Orthorhombic Ga6S2OSe6 from first principles

Ga6S2OSe6 was derived from Al2SSe2 (Imm2; itself a constructed crystal) by replacing 33.3% of the S by O in an ordered pattern, then replacing Al by Ga.

How was it computed?
We optimised the atoms and lattice with plane-wave HSE06 in VASP, keeping the symmetry. We then ran G0W0@r2SCAN (VASP) on the result.

Computing times, on virtual CPUs of a shared Intel Xeon server
Method | k-points | One run
HSE06 (VASP) | 2×2×2 | 11 min on 16 CPUs
r2SCAN (VASP) | 5×5×5 | 2.9 min on 12 CPUs
SCAN (VASP) | 5×5×5 | 9.6 min on 4 CPUs
G0W0@r2SCAN (VASP) | 2×2×2 | 10 min on 16 CPUs
One run is the wall time to compute the 15-atom cell from scratch, at fixed geometry with those k-points, plus any analysis of its bands, orbitals and charges, which differs between methods. Semilocal runs correct the energies, forces and stresses of HSE06 (VASP) for a coarse k-mesh, and a single run's time leaves them out.

The G0W0@r2SCAN gap is rough, as its basis and k-mesh aren't fully converged. The formation energy's elemental references include the S8 molecule. The HSE06 k-mesh is coarse, which can put its gap about 0.1 eV off.

Where are the atoms?
The crystal is orthorhombic (Imm2). Its primitive cell in extended XYZ format, in Å:
15
Lattice="0 0 -5.5869 5.7608 -5.6211 -2.7935 -5.7608 -5.6211 2.7935" pbc="T T T"
Ga 0 -1.621 -0.028
Ga 1.916 -7.407 -2.834
Ga -1.916 -7.407 -2.834
Ga -1.916 -3.835 -2.834
Ga 0 -9.622 -0.028
Ga 1.916 -3.835 -2.834
O 0 0 -0.779
S 1.918 -5.621 -4.135
S -1.918 -5.621 -4.135
Se 0 -3.703 -1.307
Se -3.823 -3.861 -1.301
Se 3.823 -3.861 -6.888
Se 3.823 -7.381 -6.888
Se 0 -7.539 -1.307
Se -3.823 -7.381 -1.301

What does the calculation predict?
Property | Method and value
Band gap (eV) | HSE06 gives 2.74, G0W0@r2SCAN gives 3.09
Formation energy (eV/atom) | HSE06 gives −0.819
Volume per atom (Å³) | HSE06 gives 24.12

In HSE06 the gap is direct; the valence edge is mainly S p and Se p; the conduction edge is mainly Ga s and Se s. PBEsol in the program VASP disagrees on the band gap, giving 1.57 eV.

What is known of its stability?
At 0 K, the machine-learned potential SevenNet-0 finds no imaginary vibration in a supercell of 30 atoms.